Relaxed structures from a DFT study of interstitial O in a stack of monoclinic HfO2(001) between TaC(001) electrodes

They can include metastable forms and reference structures, such as a clean host or a free molecule. Learned potentials proposed many of the starting structures, and made any amorphous part.

A periodic cell (C65Hf60O121Ta65, net moment 0.4 μB), relaxed in r2SCAN:
311
Lattice="11.465 0 0 0.1213 11.555 0 0.0955 0.932 28.1631" pbc="T T T"
Ta 11.353 0.487 0.033
C 10.87 2.736 0.036
C 3.83 3.561 0.008
C 1.202 5.396 0.004
Ta 3.36 5.758 0.036
Ta 7.921 6.657 0.049
C 10.081 7.169 0.014
Ta 5.181 8.59 0.015
Ta 9.754 9.387 0.002
C 9.147 0.072 0.064
Ta 4.228 1.347 0.061
Ta 8.776 2.355 0.083
Ta 1.596 3.175 0.078
Ta 6.065 3.939 0.076
Ta 0.839 7.599 0.117
C 4.858 10.718 0.092
Ta 7.109 11.234 0.083
Ta 10.504 5.004 0.21
Ta 5.64 6.25 2.138
C 11.345 0.501 2.234
Ta 2.065 0.944 2.222
C 4.293 1.372 2.22
Ta 6.532 1.837 2.2
C 1.656 3.152 2.235
Ta 3.878 3.598 2.236
C 6.068 4.043 2.24
C 3.455 5.82 2.208
C 7.856 6.722 2.211
C 0.835 7.606 2.211
Ta 3.075 8.045 2.219
C 5.259 8.495 2.2
Ta 7.46 8.924 2.163
C 9.673 9.391 2.209
Ta 0.42 9.882 2.243
C 2.629 10.267 2.2
C 7.057 11.159 2.231
Ta 9.298 11.57 2.248
C 8.717 2.279 2.254
Ta 10.903 2.654 2.255
Ta 8.233 4.525 2.273
C 10.496 4.948 2.255
Ta 1.296 5.353 2.269
Ta 10.048 7.224 2.263
Ta 4.816 10.709 2.259
C 2.094 0.935 4.444
Ta 4.321 1.363 4.444
C 6.508 1.825 4.448
Ta 1.651 3.167 4.446
C 3.872 3.595 4.446
Ta 6.082 4.048 4.441
Ta 3.468 5.84 4.429
C 5.664 6.267 4.435
Ta 7.861 6.72 4.442
C 3.044 8.038 4.42
Ta 5.269 8.494 4.45
C 7.472 8.936 4.442
C 0.427 9.827 4.436
C 4.84 10.709 4.441
Ta 7.052 11.156 4.448
Ta 11.358 0.513 4.457
Ta 8.703 2.279 4.468
C 10.925 2.717 4.495
C 8.297 4.496 4.453
Ta 10.511 4.938 4.462
C 1.247 5.379 4.465
C 10.088 7.163 4.471
Ta 0.831 7.588 4.454
Ta 9.674 9.376 4.462
Ta 2.63 10.241 4.463
C 9.264 11.614 4.457
Ta 8.295 4.497 6.635
Ta 3.069 7.985 6.615
Ta 0.38 9.834 6.627
Ta 4.896 10.698 6.626
C 7.066 11.165 6.647
C 11.364 0.495 6.693
Ta 2.111 0.993 6.661
C 4.303 1.375 6.656
Ta 6.497 1.831 6.699
C 8.721 2.275 6.672
C 1.673 3.157 6.698
Ta 3.857 3.62 6.658
C 6.08 4.045 6.657
C 10.509 4.944 6.701
Ta 1.272 5.34 6.676
C 3.466 5.813 6.678
Ta 5.677 6.264 6.723
C 7.878 6.71 6.658
Ta 10.054 7.171 6.698
C 0.83 7.593 6.661
C 5.273 8.485 6.664
Ta 7.5 8.947 6.729
C 9.68 9.387 6.655
C 2.639 10.256 6.66
Ta 9.265 11.596 6.669
Ta 10.936 2.715 6.784
Ta 2.634 10.169 8.711
Ta 11.435 0.496 8.849
Ta 4.251 1.285 8.823
Ta 8.733 2.286 8.819
Ta 6.045 3.976 8.82
C 8.292 4.491 8.838
Ta 7.894 6.578 8.835
Ta 0.855 7.594 8.816
C 3.043 8.013 8.835
Ta 5.234 8.558 8.809
Ta 9.753 9.486 8.812
Ta 7.075 11.254 8.806
C 2.155 0.936 8.897
C 6.49 1.837 8.936
Ta 1.696 3.194 8.909
C 3.866 3.591 8.857
Ta 10.529 4.927 8.86
Ta 3.429 5.85 8.886
C 0.461 9.821 8.85
C 4.834 10.685 8.903
C 9.305 11.627 8.916
C 1.254 5.377 8.961
C 5.677 6.234 8.982
C 10.033 7.139 8.987
C 7.507 9.006 8.962
C 10.909 2.708 9.175
O 4.411 1.443 10.931
O 7.831 6.553 10.92
O 0.309 7.688 10.887
O 5.706 8.394 10.947
O 8.4 2.418 10.969
O 3.729 5.673 11.046
O 9.683 9.574 10.978
O 0.97 11.674 10.963
O 1.772 2.962 11.11
O 6.057 3.993 11.127
O 7.094 11.354 11.057
Hf 6.408 1.853 11.166
Hf 5.797 6.016 11.168
Hf 7.557 9.419 11.185
O 10.309 5.051 11.303
O 2.988 8.748 11.273
Hf 10.172 3.009 11.443
Hf 9.826 7.01 11.415
Hf 2.56 1.056 11.659
Hf 10.959 10.834 11.94
Hf 2.713 4.369 12.252
Hf 1.593 7.934 12.302
O 10.355 1.187 12.393
Hf 4.538 9.105 12.432
O 8.473 8.244 12.609
O 3.643 10.925 12.612
O 1.718 6.011 12.781
O 0.784 9.64 13.124
O 3.274 2.489 13.192
O 5.445 7.197 13.203
O 6.425 9.782 13.314
O 11.01 7.27 13.425
O 1.517 0.641 13.499
O 6.038 1.548 13.49
O 9.245 3.131 13.477
O 4.229 4.816 13.646
O 1.084 3.872 13.791
O 10.054 10.733 13.779
O 8.125 6.037 13.901
O 3.232 8.466 13.889
Hf 7.336 7.836 14.219
Hf 9.573 1.231 14.335
Hf 4.96 3.075 14.424
Hf 2.504 10.557 14.36
Hf 0.435 5.725 14.474
Hf 10.809 9.041 14.734
Hf 6.31 11.338 14.716
Hf 1.709 2.234 14.782
Hf 4.162 6.636 14.84
Hf 8.535 4.417 14.886
O 11.21 1.734 15.25
O 6.581 3.967 15.224
O 4.342 11.031 15.165
O 2.113 6.33 15.303
O 8.914 8.54 15.28
O 8.179 11.8 15.449
O 10.488 4.764 15.685
O 1.287 9.394 15.698
O 3.59 2.477 15.78
O 6.008 7.031 15.799
O 2.133 11.868 16.023
O 8.945 2.561 16.083
O 11.297 7.217 16.084
O 6.682 9.632 16.075
O 4.372 5 16.237
O 10.467 10.284 16.325
O 5.815 1.069 16.396
O 3.707 7.882 16.537
O 1.322 3.27 16.607
O 8.238 5.47 16.717
Hf 1.708 7.525 17.03
Hf 8.57 9.754 17.004
Hf 3.986 12.115 17.014
Hf 10.78 2.828 17.083
Hf 6.231 5.195 17.123
Hf 0.766 10.78 17.296
Hf 7.586 1.581 17.359
Hf 5.432 8.523 17.423
Hf 3.053 3.942 17.475
Hf 9.98 6.215 17.452
O 11.279 1.014 17.827
O 4.517 10.349 17.823
O 6.729 3.39 17.888
O 2.178 5.766 17.89
O 9.049 7.996 17.884
O 8.522 11.451 18.239
O 3.907 2.202 18.354
O 10.856 4.513 18.366
O 1.733 9.191 18.361
O 6.303 6.821 18.458
O 2.484 11.685 18.606
O 9.321 2.398 18.676
O 0.193 7.111 18.694
O 7.095 9.343 18.702
O 4.788 4.739 18.823
O 10.896 10.23 18.764
O 6.457 1.22 19.156
O 4.31 8.188 19.207
O 2.026 3.649 19.273
O 8.953 5.887 19.367
Hf 3.377 10.013 19.622
Hf 5.654 3.032 19.696
Hf 1.082 5.446 19.676
Hf 8.01 7.702 19.743
Hf 10.442 12.038 19.699
Hf 2.406 1.766 19.976
Hf 9.376 3.999 20.023
Hf 0.202 8.828 20.04
Hf 7.11 11.008 20.018
Hf 4.838 6.442 20.121
O 0.41 1.633 20.333
O 2.84 6.066 20.516
O 9.731 8.509 20.525
O 5.12 10.666 20.458
O 7.386 3.605 20.586
O 4.281 2.082 20.943
O 8.927 11.229 20.919
O 11.235 4.374 20.979
O 2.078 8.974 21.026
O 11.535 10.7 21.024
O 6.732 6.629 21.104
O 2.824 11.48 21.172
O 9.619 2.137 21.284
O 0.554 6.804 21.341
O 7.379 9.13 21.32
O 5.18 4.481 21.535
O 4.433 7.601 21.823
O 2.034 2.793 21.852
O 6.732 12.203 21.876
O 9.039 4.836 21.994
Hf 4.714 11.801 22.185
Hf 11.476 2.516 22.251
Hf 2.444 7.209 22.271
Hf 7.086 4.743 22.381
Hf 9.273 9.485 22.359
Hf 8.312 1.434 22.64
Hf 3.681 3.496 22.618
Hf 1.428 10.591 22.612
Hf 10.773 5.721 22.674
O 9.476 7.342 22.807
Hf 6.15 8.15 22.764
O 11.277 9.197 22.961
O 3.126 5.443 23.13
O 0.478 0.798 23.154
O 5.312 10.097 23.202
O 4.55 1.878 23.522
O 9.2 11.316 23.483
O 7.226 3.04 23.567
O 0.238 4.075 23.577
O 2.441 8.856 23.676
O 3.218 11.435 23.663
O 6.872 6.323 23.753
O 9.941 2.186 23.892
O 7.87 9.018 23.927
O 1 6.685 23.971
O 4.94 7.933 24.42
O 2.785 3.359 24.535
O 9.79 5.35 24.63
Hf 8.756 7.057 24.672
Hf 0.518 8.553 24.833
Hf 4.012 9.785 24.763
O 0.776 10.537 24.826
Hf 10.735 11.84 24.861
Hf 2.21 5.269 24.983
Hf 3.255 1.467 25.123
Hf 10.604 3.569 25.402
O 10.257 8.041 25.401
Hf 6.761 2.726 25.843
Hf 7.588 10.152 25.846
Hf 5.635 6.686 25.856
O 7.229 12.166 25.915
O 11.355 1.694 26.049
O 6.171 4.76 26.002
O 3.562 6.333 26
O 4.753 2.153 26.135
O 8.735 3.168 26.142
O 0.918 4.362 26.141
O 7.509 7.736 26.119
O 5.555 9.78 26.083
O 9.615 10.611 26.059
O 3.168 11.223 26.096
C 2.196 1.88 28.035
C 6.629 2.741 28.119
C 5.7 7.138 28.067
C 3.138 8.974 28.075
C 7.577 9.915 28.073
C 0.529 10.768 28.106
Ta 2.708 11.193 28.131
C 8.401 5.447 28.158

A periodic cell (C65Hf60O121Ta65), relaxed in r2SCAN:
311
Lattice="11.465 0 0 0.1213 11.555 0 0.0955 0.932 28.1631" pbc="T T T"
Ta 11.377 0.47 0.024
C 10.894 2.711 0.037
C 3.853 3.546 0.001
C 1.234 5.36 0.005
Ta 3.393 5.714 0.032
Ta 7.963 6.652 0.044
Ta 5.188 8.569 0.018
C 9.17 0.059 0.062
Ta 4.254 1.335 0.067
Ta 8.803 2.329 0.082
Ta 1.617 3.143 0.081
Ta 6.102 3.932 0.074
Ta 0.874 7.576 0.06
C 4.876 10.698 0.084
Ta 7.125 11.214 0.082
Ta 10.526 4.973 0.199
Ta 5.643 6.227 2.134
C 11.368 0.478 2.225
Ta 2.098 0.906 2.212
C 4.315 1.354 2.221
Ta 6.548 1.825 2.197
C 1.677 3.134 2.231
Ta 3.908 3.572 2.234
C 6.092 4.028 2.241
C 10.521 4.93 2.245
C 3.477 5.803 2.205
C 7.884 6.706 2.202
Ta 10.111 7.209 2.245
C 0.859 7.587 2.217
Ta 3.063 8.037 2.209
C 5.281 8.478 2.193
Ta 7.507 8.905 2.161
C 9.698 9.373 2.203
Ta 0.435 9.838 2.227
C 2.652 10.248 2.202
C 7.078 11.14 2.231
Ta 9.311 11.55 2.246
C 8.739 2.26 2.252
Ta 10.924 2.64 2.26
Ta 8.254 4.511 2.265
Ta 1.324 5.365 2.258
Ta 4.85 10.699 2.257
C 2.114 0.917 4.445
Ta 4.333 1.355 4.437
C 6.529 1.808 4.448
Ta 1.667 3.146 4.448
C 3.893 3.578 4.444
Ta 6.112 4.034 4.441
C 8.319 4.478 4.448
Ta 3.495 5.814 4.427
C 5.687 6.25 4.428
Ta 7.881 6.704 4.433
C 3.067 8.02 4.415
Ta 5.289 8.472 4.446
C 7.492 8.919 4.432
C 0.448 9.81 4.435
C 4.859 10.692 4.44
Ta 11.386 0.489 4.454
Ta 8.727 2.255 4.471
C 10.945 2.697 4.482
Ta 10.525 4.922 4.461
C 1.268 5.359 4.459
C 10.109 7.144 4.457
Ta 0.857 7.571 4.459
Ta 9.696 9.359 4.459
Ta 2.652 10.233 4.461
Ta 7.07 11.137 4.451
C 9.286 11.594 4.458
Ta 8.32 4.476 6.634
Ta 3.09 7.973 6.614
C 9.7 9.368 6.649
Ta 0.408 9.822 6.638
Ta 4.904 10.677 6.628
C 7.085 11.147 6.649
C 11.386 0.477 6.692
Ta 2.127 0.962 6.671
C 4.319 1.356 6.661
Ta 6.514 1.807 6.699
C 8.743 2.257 6.679
Ta 10.964 2.697 6.741
C 1.695 3.139 6.694
Ta 3.873 3.602 6.656
C 6.1 4.027 6.659
C 10.528 4.924 6.697
Ta 1.285 5.328 6.67
C 3.484 5.797 6.674
Ta 5.697 6.251 6.711
C 7.897 6.693 6.65
Ta 10.074 7.149 6.687
C 0.848 7.578 6.662
C 5.29 8.469 6.655
Ta 7.508 8.934 6.714
C 2.657 10.238 6.668
Ta 9.296 11.583 6.673
Ta 2.654 10.134 8.737
Ta 4.266 1.27 8.839
Ta 8.773 2.273 8.829
Ta 6.062 3.962 8.824
C 8.312 4.473 8.833
Ta 7.912 6.573 8.83
Ta 0.863 7.564 8.821
C 3.059 7.988 8.831
Ta 5.266 8.533 8.803
Ta 9.756 9.453 8.804
Ta 7.09 11.241 8.808
Ta 11.448 0.492 8.874
C 2.173 0.915 8.918
C 6.51 1.826 8.94
Ta 1.704 3.191 8.905
C 3.891 3.577 8.85
Ta 10.54 4.909 8.869
Ta 3.445 5.837 8.883
C 0.475 9.803 8.866
C 4.854 10.671 8.9
C 9.326 11.607 8.94
C 1.272 5.364 8.957
C 5.694 6.218 8.978
C 10.045 7.125 8.962
C 7.509 8.981 8.955
C 10.936 2.697 9.12
O 4.418 1.432 10.929
O 7.835 6.517 10.899
O 0.31 7.671 10.867
O 5.665 8.399 10.944
O 9.644 9.424 10.943
O 8.423 2.393 10.96
O 3.743 5.692 11.018
O 7.111 11.358 11.043
O 0.837 11.796 10.974
O 1.767 3.018 11.085
O 6.071 3.994 11.135
Hf 6.413 1.84 11.192
O 10.341 5.077 11.231
Hf 5.798 6.024 11.187
O 2.903 8.855 11.232
Hf 7.508 9.406 11.221
Hf 9.817 7.049 11.425
Hf 2.518 1.097 11.644
Hf 10.119 3.044 11.62
Hf 10.828 10.818 11.89
Hf 2.686 4.434 12.252
Hf 1.527 8.041 12.326
Hf 4.458 9.159 12.416
O 10.286 1.162 12.538
O 8.357 8.187 12.596
O 3.554 10.973 12.607
O 1.752 6.131 12.787
O 3.291 2.56 13.137
O 0.717 9.775 13.118
O 5.395 7.245 13.203
O 6.364 9.831 13.255
O 9.287 3.416 13.367
O 10.999 7.386 13.408
O 1.521 0.788 13.485
O 6.05 1.545 13.473
O 9.699 10.529 13.547
O 4.221 4.859 13.635
O 1.135 3.994 13.752
O 3.167 8.516 13.855
O 8.089 6.098 14.024
Hf 7.27 7.885 14.256
Hf 4.945 3.085 14.374
Hf 2.371 10.654 14.375
Hf 9.771 0.891 14.52
Hf 0.392 5.815 14.451
Hf 6.275 11.32 14.715
Hf 1.707 2.345 14.772
Hf 4.103 6.659 14.82
Hf 8.498 4.411 14.882
Hf 10.769 9.211 14.865
O 11.202 2.168 15.127
O 4.298 11.095 15.12
O 6.532 3.989 15.209
O 2.064 6.355 15.312
O 8.848 8.665 15.267
O 11.263 11.223 15.285
O 8.198 11.632 15.593
O 10.447 4.824 15.7
O 3.612 2.532 15.771
O 5.96 7.013 15.803
O 1.362 9.352 15.753
O 8.899 2.496 16.018
O 6.541 9.573 15.995
O 2.131 11.965 16.046
O 11.245 7.224 16.068
O 4.317 5.054 16.246
O 5.817 1.057 16.382
O 3.657 7.885 16.526
O 1.332 3.354 16.631
O 8.206 5.378 16.778
O 10.457 9.728 16.941
Hf 3.84 0.596 16.993
Hf 10.76 2.976 16.973
Hf 1.642 7.595 17.013
Hf 8.434 9.744 17.023
Hf 6.188 5.206 17.102
Hf 7.558 1.594 17.327
Hf 0.678 10.875 17.28
Hf 9.923 6.255 17.426
Hf 5.344 8.519 17.395
Hf 3.042 4.001 17.488
O 11.115 1.105 17.698
O 8.766 7.883 17.795
O 4.445 10.356 17.787
O 6.629 3.366 17.85
O 2.142 5.816 17.922
O 8.553 11.477 18.288
O 3.88 2.234 18.358
O 10.826 4.576 18.381
O 1.678 9.185 18.389
O 6.217 6.832 18.46
O 9.23 2.519 18.633
O 2.452 11.733 18.584
O 11.563 7.143 18.718
O 7.008 9.413 18.665
O 4.747 4.755 18.843
O 6.452 1.235 19.161
O 4.256 8.212 19.22
O 1.975 3.665 19.29
O 11.286 10.63 19.292
O 8.91 5.938 19.394
Hf 10.101 0.784 19.562
Hf 3.309 10.036 19.576
Hf 5.619 3.043 19.678
Hf 1.043 5.467 19.66
Hf 7.903 7.701 19.683
Hf 2.367 1.784 19.952
Hf 9.34 4.095 20.026
Hf 0.156 8.793 20.049
Hf 7.072 11.03 20.02
Hf 4.779 6.465 20.116
O 0.35 1.571 20.329
O 9.608 8.591 20.336
O 5.067 10.716 20.424
O 2.798 6.073 20.542
O 7.35 3.669 20.561
O 4.243 2.08 20.934
O 8.942 11.316 20.921
O 11.212 4.39 20.99
O 2.058 9.03 21.046
O 6.667 6.661 21.108
O 9.565 2.205 21.239
O 2.753 11.494 21.174
O 7.318 9.18 21.29
O 0.536 6.837 21.367
O 5.145 4.475 21.56
O 1.994 2.773 21.848
O 4.384 7.61 21.842
O 6.697 12.197 21.873
O 9.01 4.918 22.003
O 11.23 9.718 21.988
Hf 11.451 2.492 22.225
Hf 9.186 9.504 22.25
Hf 4.682 11.808 22.168
Hf 2.428 7.19 22.296
Hf 7.055 4.742 22.381
Hf 8.288 1.421 22.612
Hf 3.649 3.476 22.611
Hf 1.532 10.531 22.646
Hf 10.778 5.721 22.686
O 9.597 7.465 22.761
Hf 6.125 8.148 22.756
O 3.094 5.424 23.138
O 0.548 12.274 23.05
O 5.279 10.092 23.176
O 4.527 1.868 23.515
O 7.225 3.031 23.536
O 9.121 11.291 23.486
O 0.211 4.048 23.564
O 6.911 6.342 23.735
O 2.411 8.842 23.724
O 3.212 11.423 23.683
O 9.927 2.156 23.849
O 7.824 9.008 23.892
O 1.013 6.676 24.046
O 4.949 7.923 24.428
O 2.768 3.332 24.539
O 9.813 5.402 24.624
Hf 8.79 7.128 24.62
O 0.591 10.357 24.598
Hf 4.054 9.774 24.784
Hf 10.694 11.82 24.791
Hf 2.238 5.244 25.015
Hf 0.681 8.451 25.143
Hf 3.263 1.462 25.154
O 10.292 8.189 25.248
Hf 10.614 3.555 25.384
Hf 7.619 10.158 25.835
Hf 6.781 2.718 25.859
Hf 5.678 6.678 25.863
O 7.244 12.163 25.916
O 11.36 1.656 25.993
O 6.194 4.751 25.994
O 3.597 6.324 25.997
O 4.774 2.141 26.128
O 8.758 3.16 26.126
O 0.904 4.352 26.135
O 7.563 7.729 26.107
O 5.587 9.795 26.073
O 9.624 10.644 26.063
O 3.123 11.185 26.08
C 2.214 1.864 28.011
C 6.652 2.725 28.117
C 5.732 7.128 28.061
C 10.197 8.077 28.142
C 3.174 8.957 28.064
C 7.602 9.903 28.066
C 0.553 10.754 28.089
Ta 2.726 11.192 28.138
C 8.426 5.427 28.158
Ta 9.872 10.311 28.159

A periodic cell (C65Hf60O121Ta65), relaxed in r2SCAN:
311
Lattice="11.465 0 0 0.1213 11.555 0 0.0955 0.932 28.1631" pbc="T T T"
Ta 11.356 0.465 0.034
C 10.877 2.704 0.03
C 3.835 3.538 0
C 1.215 5.354 0.005
Ta 3.376 5.708 0.036
Ta 5.167 8.561 0.028
Ta 9.764 9.369 0.016
C 9.154 0.052 0.069
Ta 4.234 1.327 0.071
Ta 8.784 2.324 0.088
Ta 1.596 3.135 0.085
Ta 6.086 3.927 0.076
Ta 7.944 6.643 0.053
Ta 0.857 7.564 0.063
C 4.858 10.691 0.086
Ta 7.109 11.204 0.089
Ta 10.504 4.968 0.204
Ta 5.62 6.225 2.136
C 11.345 0.472 2.235
Ta 2.071 0.904 2.214
C 4.289 1.347 2.222
Ta 6.525 1.814 2.198
C 1.653 3.126 2.235
Ta 3.883 3.57 2.236
C 6.068 4.022 2.241
C 3.454 5.795 2.205
C 7.862 6.698 2.207
Ta 10.095 7.194 2.249
C 0.836 7.58 2.22
Ta 3.035 8.022 2.21
C 5.259 8.472 2.192
Ta 7.49 8.904 2.174
C 9.677 9.367 2.216
Ta 0.411 9.831 2.234
C 2.628 10.241 2.201
C 7.055 11.134 2.235
C 8.716 2.253 2.258
Ta 10.9 2.637 2.258
Ta 8.233 4.499 2.267
C 10.498 4.923 2.251
Ta 1.301 5.354 2.263
Ta 4.824 10.688 2.259
Ta 9.287 11.553 2.253
C 2.082 0.911 4.446
Ta 4.298 1.348 4.438
C 6.5 1.799 4.446
Ta 1.633 3.134 4.447
C 3.864 3.572 4.441
Ta 6.088 4.026 4.446
Ta 3.469 5.805 4.423
C 5.661 6.245 4.421
Ta 7.859 6.698 4.437
C 3.039 8.013 4.416
Ta 5.265 8.464 4.434
C 7.465 8.914 4.435
C 0.419 9.803 4.44
C 4.831 10.685 4.438
Ta 11.354 0.486 4.473
Ta 8.705 2.247 4.472
C 10.916 2.69 4.495
C 8.291 4.471 4.455
Ta 10.495 4.909 4.467
C 1.241 5.35 4.46
C 10.081 7.14 4.466
Ta 0.824 7.561 4.462
Ta 9.667 9.357 4.458
Ta 2.626 10.229 4.458
Ta 7.035 11.137 4.453
C 9.254 11.587 4.468
Ta 3.847 3.596 6.648
C 6.071 4.022 6.648
Ta 8.286 4.47 6.649
Ta 3.063 7.971 6.614
C 5.26 8.46 6.644
Ta 0.385 9.806 6.639
Ta 4.855 10.669 6.617
C 11.346 0.464 6.706
Ta 2.084 0.943 6.675
C 4.283 1.353 6.654
Ta 6.492 1.819 6.692
C 8.706 2.245 6.684
C 1.656 3.132 6.699
C 10.493 4.918 6.7
Ta 1.252 5.331 6.666
C 3.451 5.79 6.669
Ta 5.67 6.233 6.7
C 7.868 6.69 6.653
Ta 10.039 7.159 6.697
C 0.816 7.571 6.658
Ta 7.477 8.931 6.69
C 9.667 9.368 6.684
C 2.624 10.227 6.668
C 7.039 11.141 6.66
Ta 9.252 11.571 6.69
Ta 10.912 2.679 6.774
Ta 2.647 10.115 8.748
Ta 4.212 1.304 8.816
Ta 8.725 2.225 8.843
C 3.85 3.575 8.833
Ta 6.051 3.998 8.807
C 8.274 4.47 8.836
Ta 7.883 6.635 8.835
Ta 0.814 7.566 8.817
C 3.016 7.973 8.823
Ta 5.284 8.508 8.82
C 0.443 9.791 8.833
Ta 6.977 11.159 8.833
Ta 11.442 0.455 8.874
C 2.13 0.908 8.924
C 6.466 1.824 8.921
Ta 1.655 3.188 8.909
Ta 10.489 4.917 8.851
C 1.24 5.354 8.949
Ta 3.401 5.819 8.879
C 5.665 6.219 8.941
Ta 9.684 9.456 8.854
C 4.805 10.655 8.88
C 10.021 7.133 8.989
C 7.481 8.97 8.96
C 9.261 11.591 8.959
C 10.883 2.695 9.17
O 4.35 1.51 10.902
O 7.829 6.457 10.911
O 0.316 7.6 10.867
O 5.556 8.277 10.874
O 6.695 11.399 10.948
O 8.384 2.332 10.971
O 3.709 5.698 11.008
O 0.897 11.655 10.977
Hf 6.346 1.926 11.146
O 1.777 2.997 11.08
O 6.026 4.016 11.095
Hf 5.795 6.117 11.141
O 9.94 9.64 11.103
O 2.914 8.965 11.212
O 10.305 5.114 11.336
Hf 9.774 7.079 11.399
Hf 10.093 3.089 11.496
Hf 2.52 1.075 11.628
Hf 7.982 10.072 11.676
Hf 2.687 4.417 12.23
Hf 1.589 8.01 12.239
Hf 10.992 11.047 12.246
Hf 4.57 9.181 12.319
O 10.684 1.5 12.544
O 8.378 8.275 12.539
O 3.673 11.004 12.614
O 1.764 6.104 12.797
O 8.805 11.48 12.757
O 3.252 2.553 13.178
O 5.48 7.277 13.201
O 0.836 9.64 13.182
O 6.44 9.879 13.292
O 9.079 3.206 13.421
O 1.536 0.656 13.492
O 6.003 1.614 13.537
O 11.022 7.365 13.459
O 4.222 4.891 13.607
O 1.1 3.955 13.77
O 3.284 8.515 13.821
O 8.183 6.162 13.975
Hf 7.307 7.924 14.222
Hf 9.475 1.281 14.299
O 10.655 11.002 14.326
Hf 4.902 3.153 14.42
Hf 0.442 5.793 14.446
Hf 2.525 10.578 14.351
Hf 1.657 2.275 14.746
Hf 6.311 11.417 14.697
Hf 4.148 6.69 14.781
Hf 8.498 4.479 14.866
Hf 10.936 9.068 14.878
O 11.16 1.948 15.187
O 6.546 4.05 15.197
O 8.937 8.773 15.164
O 4.354 11.085 15.164
O 2.108 6.389 15.305
O 8.181 11.745 15.583
O 10.466 4.812 15.67
O 3.561 2.488 15.777
O 5.991 7.021 15.78
O 1.384 9.415 15.793
O 8.876 2.588 16.037
O 6.621 9.579 15.989
O 2.101 11.896 16.043
O 11.305 7.233 16.117
O 4.333 4.995 16.201
O 5.811 1.078 16.422
O 3.705 7.892 16.524
O 1.312 3.33 16.592
O 8.22 5.437 16.754
O 10.548 9.992 16.763
Hf 3.849 0.586 16.994
Hf 10.763 2.92 16.981
Hf 1.723 7.555 17.042
Hf 8.51 9.801 16.954
Hf 6.197 5.211 17.086
Hf 7.569 1.601 17.339
Hf 9.955 6.239 17.434
Hf 5.412 8.538 17.382
Hf 0.814 10.836 17.415
Hf 3.041 3.955 17.458
O 11.195 1.073 17.736
O 6.663 3.387 17.847
O 8.915 7.97 17.769
O 4.479 10.353 17.798
O 2.175 5.783 17.91
O 8.591 11.483 18.274
O 3.901 2.225 18.359
O 10.848 4.555 18.369
O 6.27 6.845 18.433
O 1.733 9.158 18.421
O 9.278 2.497 18.632
O 7.064 9.419 18.642
O 2.498 11.711 18.615
O 0.156 7.12 18.743
O 4.767 4.764 18.816
O 6.494 1.248 19.172
O 4.307 8.205 19.214
O 1.984 3.637 19.265
O 11.318 10.581 19.315
O 8.94 5.946 19.353
Hf 10.142 0.768 19.573
Hf 3.38 10.015 19.615
Hf 5.645 3.06 19.675
Hf 1.082 5.445 19.675
Hf 7.946 7.725 19.658
Hf 2.404 1.779 19.978
Hf 9.374 4.099 20.019
Hf 7.119 11.03 20.015
Hf 4.823 6.458 20.11
Hf 0.2 8.746 20.104
O 0.391 1.531 20.36
O 9.654 8.556 20.362
O 5.118 10.71 20.431
O 7.384 3.684 20.535
O 2.831 6.064 20.538
O 4.281 2.082 20.937
O 8.985 11.298 20.905
O 11.245 4.385 20.987
O 6.71 6.674 21.078
O 2.105 9.022 21.067
O 9.598 2.204 21.236
O 2.803 11.486 21.191
O 7.358 9.18 21.276
O 0.577 6.831 21.383
O 5.176 4.481 21.537
O 2.026 2.789 21.843
O 4.419 7.6 21.833
O 6.739 12.186 21.872
O 9.044 4.929 21.978
O 11.266 9.706 22.005
Hf 11.478 2.483 22.244
Hf 4.726 11.804 22.186
Hf 2.472 7.177 22.315
Hf 9.214 9.493 22.264
Hf 7.09 4.746 22.37
Hf 8.319 1.429 22.618
Hf 3.687 3.473 22.618
Hf 10.804 5.717 22.705
Hf 1.562 10.527 22.666
O 9.635 7.462 22.782
Hf 6.158 8.146 22.757
O 3.135 5.418 23.147
O 0.597 12.279 23.076
O 5.307 10.084 23.179
O 4.552 1.862 23.521
O 7.254 3.037 23.497
O 9.158 11.288 23.472
O 0.23 4.04 23.572
O 6.942 6.34 23.712
O 2.432 8.831 23.733
O 3.245 11.414 23.69
O 9.948 2.149 23.852
O 7.849 9 23.888
O 1.038 6.661 24.053
O 4.968 7.912 24.415
O 2.781 3.319 24.528
O 9.823 5.391 24.619
Hf 8.805 7.123 24.637
O 0.606 10.345 24.605
Hf 4.069 9.764 24.791
Hf 10.704 11.802 24.809
Hf 2.251 5.225 25.023
Hf 3.257 1.446 25.162
Hf 0.7 8.438 25.155
O 10.312 8.173 25.267
Hf 10.617 3.543 25.407
Hf 6.771 2.707 25.894
Hf 5.674 6.674 25.875
Hf 7.617 10.148 25.864
O 7.236 12.153 25.922
O 11.36 1.647 26
O 6.182 4.747 25.989
O 3.591 6.331 25.994
O 4.763 2.127 26.131
O 8.753 3.151 26.122
O 0.916 4.334 26.137
O 7.559 7.727 26.104
O 5.583 9.78 26.08
O 9.621 10.636 26.063
O 3.114 11.17 26.08
C 2.196 1.855 28.016
C 6.635 2.719 28.122
C 5.716 7.121 28.062
C 3.155 8.95 28.065
C 7.586 9.896 28.075
C 0.533 10.747 28.092
Ta 2.702 11.183 28.144
C 8.405 5.421 28.159
C 10.177 8.073 28.151
